Relaxed surfaces of CsGaTe2 (C2/c)

Miller indices refer to the conventional cell with roughly a = 8.1 Å, b = 13.2 Å, c = 6.8 Å, beta = 114.0°. A slab's termination, or an adsorbate's site, needn't be the most stable one. Unless it was free, the lattice is the bulk crystal's, which may come from another functional.

A (110) slab (6 Cs, 6 Ga and 12 Te atoms), relaxed in r2SCAN+rVV10:
24
Lattice="6.6949 0 0 1.7264 7.4819 0 0 0 33.7067" pbc="T T F"
Cs 6.587 3.058 8.503
Te 1.614 6.64 8.529
Te 3.235 1.827 9.912
Ga 3.332 7.3 10.397
Ga 6.665 7.369 10.448
Te 5.036 5.41 11.089
Te 6.665 0.606 12.314
Cs 1.673 4.145 12.839
Cs 4.975 7.227 14.53
Te 4.931 3.281 14.948
Te 1.58 5.952 16.338
Ga 6.643 3.948 16.835
Ga 3.294 4.022 16.871
Te 1.662 2.018 17.369
Te 5.006 4.688 18.758
Cs 4.962 0.743 19.177
Cs 1.569 3.824 20.868
Te 3.272 7.364 21.393
Te 4.901 2.56 22.617
Ga 3.272 0.601 23.258
Ga 6.605 0.669 23.31
Te 6.702 6.142 23.794
Te 1.628 1.33 25.177
Cs 3.35 4.911 25.204

A (010) slab (6 Cs, 6 Ga and 12 Te atoms), relaxed in r2SCAN+rVV10:
24
Lattice="6.6949 0 0 -3.2421 7.234 0 0 0 32.9355" pbc="T T F"
Cs 1.674 0 8.207
Te 5.089 2.264 8.378
Te 1.711 4.97 8.378
Ga 0.053 3.617 9.905
Ga 3.4 3.617 9.869
Te 1.746 2.25 11.397
Te -1.641 4.984 11.397
Cs 5.021 0 11.634
Cs 3.4 3.617 14.727
Te -0.041 1.369 14.965
Te 0.147 5.865 14.965
Ga 1.674 0 16.425
Ga 5.021 0 16.51
Te 3.306 1.369 17.97
Te 3.494 5.865 17.97
Cs 0.053 3.617 18.208
Cs 1.674 0 21.301
Te 5.094 2.25 21.539
Te 1.707 4.984 21.539
Ga 3.4 3.617 23.03
Ga 0.053 3.617 23.066
Te 1.741 2.264 24.558
Te -1.636 4.97 24.558
Cs 5.021 0 24.729

A (22-1) slab (8 Cs, 8 Ga and 16 Te atoms), relaxed in r2SCAN+rVV10:
32
Lattice="7.6785 0 0 1.1735 12.2351 0 0 0 28.1539" pbc="T T F"
Te 6.631 9.457 8.486
Te 6.205 1.74 8.74
Ga 5.99 11.817 8.655
Te 2.821 4.825 8.931
Cs 2.775 8.931 9.011
Te 2.421 0.425 9.113
Cs 6.591 5.688 9.195
Ga 3.882 2.53 9.714
Ga 3.09 5.284 11.505
Te 4.573 7.369 12.16
Cs 0.301 2.065 12.263
Te 4.147 3.013 12.303
Te 1.212 10.33 12.393
Cs 5.076 11.231 12.538
Te 0.782 5.962 12.584
Ga 2.265 8.053 13.205
Ga 1.587 10.836 14.949
Te 1.896 0.691 15.57
Cs 6.454 7.657 15.616
Te 2.64 8.558 15.761
Te 6.21 3.641 15.851
Cs 2.378 4.588 15.891
Te 6.958 11.52 15.994
Ga 7.267 1.369 16.649
Ga 6.475 4.123 18.44
Cs 3.767 0.966 18.959
Te 7.937 6.228 19.041
Cs 1.077 9.957 19.143
Te 7.536 1.829 19.223
Te 4.152 4.914 19.414
Ga 5.541 7.072 19.499
Te 4.9 9.431 19.668

A (11-1) slab (6 Cs, 6 Ga and 12 Te atoms), relaxed in r2SCAN+rVV10:
24
Lattice="7.6785 0 0 2.6787 7.461 0 0 0 31.683" pbc="T T F"
Te 5.207 0.673 8.301
Cs 4.032 7.426 8.367
Ga 4.66 2.814 9.319
Te 2.269 3.524 10.003
Te 6.098 4.673 10.388
Ga 3.776 4.942 11.63
Te 2.775 7.36 11.994
Cs 3.931 0.564 12.416
Cs 7.927 3.424 13.692
Te 4.076 4.167 14.132
Ga 3.093 6.586 14.483
Te 8.44 6.792 15.687
Te 1.917 0.669 15.996
Ga 7.265 0.875 17.2
Te 6.281 3.294 17.551
Cs 2.43 4.037 17.991
Cs 6.427 6.897 19.267
Te 7.582 0.101 19.689
Ga 6.581 2.519 20.053
Te 4.26 2.788 21.295
Te 8.088 3.937 21.68
Ga 5.698 4.647 22.364
Cs 6.326 0.035 23.316
Te 5.15 6.788 23.382

A (111) slab (6 Cs, 6 Ga and 12 Te atoms), relaxed in r2SCAN+rVV10:
24
Lattice="7.6785 0 0 1.9893 11.0878 0 0 0 25.7183" pbc="T T F"
Te 8.581 8.441 8.166
Te 3.039 4.566 8.644
Ga 2.979 7.012 8.565
Cs 4.438 0.838 8.717
Te 0.602 1.344 9.387
Cs 6.855 5.137 9.643
Te 4.641 8.594 9.766
Ga 2.306 9.873 9.875
Ga 7.333 1.403 11.845
Te 5.019 2.607 12.173
Te 8.973 9.919 12.314
Cs 3.053 6.049 12.465
Cs 5.109 10.394 13.253
Te 6.868 6.524 13.404
Te 1.155 2.748 13.545
Ga 6.518 3.952 13.873
Ga 5.856 6.57 15.843
Te 3.522 7.848 15.952
Cs 6.996 0.218 16.075
Te 5.571 4.011 16.332
Cs 1.735 4.517 17.001
Te 3.134 0.788 17.074
Ga 5.184 9.431 17.154
Te 7.26 8.002 17.552

A (001) slab (6 Cs, 6 Ga and 12 Te atoms), relaxed in r2SCAN+rVV10:
24
Lattice="7.6785 0 0 -3.4945 6.8372 0 0 0 33.2539" pbc="T T F"
Te 3.588 2.819 8.195
Cs 1.682 6.134 8.97
Ga 1.755 1.814 9.438
Te -2.172 6.172 9.884
Te 0.258 3.021 11.181
Ga 0.385 0.532 12.049
Cs 4.155 3.246 12.17
Te 2.237 6.587 12.968
Te 1.904 0.19 14.18
Cs 0.258 3.668 15.124
Ga 3.755 6.23 15.097
Te 4.062 3.777 16.022
Te 6.295 0.6 17.232
Cs 2.42 0.71 18.13
Ga 3.107 4.985 18.157
Te 0.775 4.187 19.074
Te 4.626 4.628 20.286
Cs 6.202 1.132 21.084
Ga 2.294 3.845 21.205
Te 2.421 1.356 22.073
Te 1.356 5.042 23.37
Ga 0.924 2.564 23.816
Cs -2.498 5.081 24.284
Te 6.769 1.558 25.059

A (13-1) slab (8 Cs, 8 Ga and 16 Te atoms), relaxed in r2SCAN+rVV10:
32
Lattice="7.9273 0 0 0.1434 11.264 0 0 0 29.5535" pbc="T T F"
Te 3.715 2.6 8.247
Cs 7.653 1.902 8.317
Te 4.002 7.155 8.673
Ga 4.641 4.71 9.094
Te 7.856 9.282 9.604
Ga 6.062 7.468 10.279
Te 6.817 4.94 10.473
Cs 3.567 10.885 10.622
Cs 1.93 6.688 11.918
Te 6.634 1.338 12.093
Ga 7.374 10.04 12.07
Te 5.525 8.283 12.739
Te 2.599 2.98 13.221
Ga 0.674 1.295 13.841
Te 1.45 10.009 13.797
Cs 6.029 4.723 14.311
Cs 4.636 0.247 15.242
Ga 2.064 3.675 15.712
Te 1.432 6.225 15.757
Te 0.139 1.99 16.333
Te 5.284 7.951 16.814
Te 4.032 3.632 17.461
Ga 3.435 6.194 17.484
Cs 0.951 9.547 17.636
Cs 7.242 5.349 18.931
Te 3.849 0.03 19.081
Ga 4.747 8.767 19.275
Te 2.952 6.952 19.949
Ga 6.025 0.261 20.459
Te 6.807 9.079 20.88
Cs 3.012 3.069 21.237
Te 6.951 2.371 21.306

A (112) slab (10 Cs, 10 Ga and 20 Te atoms), relaxed in r2SCAN+rVV10:
40
Lattice="7.6785 0 0 -2.1947 17.2285 0 0 0 28.3844" pbc="T T F"
Te -1.393 11.335 8.269
Te 4.256 15.359 8.405
Ga -1.447 13.753 8.589
Cs 2.439 11.855 8.942
Cs 4.376 1.29 9.756
Te 0.314 15.069 9.979
Ga -1.984 16.329 10.384
Te 0.542 1.695 10.483
Te 3.05 4.899 10.506
Te 0.941 8.781 10.946
Ga 3.016 7.287 11.001
Cs 6.871 5.257 11.61
Cs -1.171 12.036 12.17
Te 4.688 8.573 12.493
Te 4.736 15.831 12.797
Ga 7.312 1.207 12.907
Ga 2.357 9.768 12.95
Te 2.667 12.369 13.057
Te 5.008 2.299 13.539
Cs 0.882 16.101 13.772
Cs 3.096 5.55 14.612
Te 1.165 2.123 14.845
Te 1.311 9.282 15.328
Ga 1.621 11.883 15.434
Ga 6.539 3.216 15.477
Te 6.921 5.82 15.587
Te -0.709 13.078 15.891
Cs 5.15 9.615 16.214
Cs 4.786 16.394 16.774
Te 3.038 12.87 17.438
Ga 0.963 14.364 17.384
Te 5.631 2.728 17.902
Te 0.928 16.752 17.879
Ga 5.963 5.322 18
Te 3.665 6.582 18.405
Cs 1.797 3.132 18.629
Cs 1.54 9.796 19.443
Ga 5.425 7.898 19.795
Te -0.277 6.292 19.98
Te 5.371 10.315 20.115

A (11-2) slab (8 Cs, 8 Ga and 16 Te atoms), relaxed in r2SCAN+rVV10 with the first 10 atoms held:
32
Lattice="7.6785 0 0 -0.8158 12.7387 0 0 0 29.9793" pbc="T T F"
Ga 6.585 0.506 13.379
Ga 2.267 6.914 13.358
Te 4.255 0.179 14.559
Cs 6.415 4.679 14.562
Te 1.28 8.972 14.676
Te 2.573 5.167 15.303
Te 0.413 1.221 15.42
Cs 5.116 9.46 15.417
Ga 5.761 0.895 16.601
Ga 1.586 7.225 16.622
Te 3.405 8.533 8.124
Cs -0.428 9.271 8.54
Te 1.97 0.346 8.723
Ga 3.065 7.272 10.177
Ga 0.24 0.315 10.419
Te 0.852 6.407 11.17
Te 6.54 2.262 11.413
Cs 2.922 10.89 11.352
Cs 2.738 3.006 11.853
Te 6.721 11.124 12.084
Te 4.642 7.226 12.231
Te 6.889 6.913 17.749
Te 4.809 3.015 17.895
Cs 1.114 11.133 18.127
Cs 0.93 3.249 18.628
Te 4.99 11.877 18.567
Te 3 7.732 18.809
Ga 4.428 1.085 19.561
Ga 0.787 6.867 19.802
Te 2.698 1.054 21.257
Cs 4.281 4.868 21.439
Te 0.447 5.606 21.855

A (11-2) slab (12 Cs, 12 Ga and 24 Te atoms), relaxed in r2SCAN+rVV10 with the first 10 atoms held:
48
Lattice="7.6785 0 0 -0.8158 12.7387 0 0 0 36.4651" pbc="T T F"
Ga 5.761 0.895 16.601
Ga 1.586 7.225 16.622
Te 6.934 6.899 17.802
Cs 1.415 11.398 17.805
Te 4.774 2.953 17.919
Te 5.251 11.887 18.546
Cs 0.932 3.441 18.66
Te 3.091 7.94 18.663
Ga 0.761 7.614 19.844
Ga 5.08 1.206 19.864
Te 3.553 8.603 8.146
Cs -0.297 9.373 8.5
Te 2.078 0.393 8.784
Ga 3.172 7.336 10.189
Ga 0.314 0.385 10.452
Te 0.911 6.541 11.13
Te 6.686 2.372 11.442
Cs 2.892 10.874 11.439
Cs 2.876 3.181 11.671
Te 6.68 11.175 12.064
Te 4.707 7.199 12.274
Ga 6.605 0.574 13.374
Ga 2.304 6.94 13.35
Te 4.239 0.396 14.5
Cs 6.342 4.588 14.672
Te 1.367 9.005 14.697
Te 2.451 5.128 15.254
Te 0.424 1.169 15.447
Cs 5.185 9.563 15.427
Te 2.739 0.931 21.018
Cs 4.841 5.276 21.038
Te -0.104 9.711 21.211
Te 0.98 5.834 21.768
Cs 3.683 10.251 21.793
Te 6.602 1.705 21.965
Ga 4.236 1.527 23.091
Ga 0.043 7.899 23.115
Te 5.319 7.64 24.191
Te 3.345 3.665 24.401
Cs -0.529 11.658 24.794
Cs 7.134 3.965 25.026
Te 3.34 12.467 25.023
Te 1.436 8.298 25.335
Ga 2.849 1.715 26.013
Ga 6.853 7.503 26.276
Te 1.084 1.707 27.681
Cs 2.644 5.466 27.965
Te 6.473 6.236 28.319

A (021) slab (6 Cs, 6 Ga and 12 Te atoms), relaxed in r2SCAN+rVV10:
24
Lattice="8.0158 0 0 1.1241 8.9108 0 0 0 28.5843" pbc="T T F"
Te 1.615 6.383 7.862
Te 6.03 1.235 8.411
Ga 8.732 8.242 9.139
Cs 1.923 3.051 9.677
Cs 4.809 7.238 9.805
Ga 6.24 1.737 10.973
Te 6.733 4.264 11.55
Te 0.154 0.017 11.573
Te 4.16 1.267 12.5
Te 2.864 5.565 12.805
Ga 4.724 3.75 13.192
Cs 7.127 7.068 14.197
Cs 0.888 2.56 14.387
Ga 3.292 5.878 15.392
Te 5.152 4.063 15.78
Te 3.856 8.361 16.084
Te 6.738 0.7 17.011
Te 1.283 5.364 17.035
Ga 1.775 7.891 17.611
Cs 3.207 2.39 18.78
Cs 6.093 6.577 18.907
Ga 7.299 1.386 19.446
Te 1.986 8.393 20.173
Te 6.401 3.245 20.723
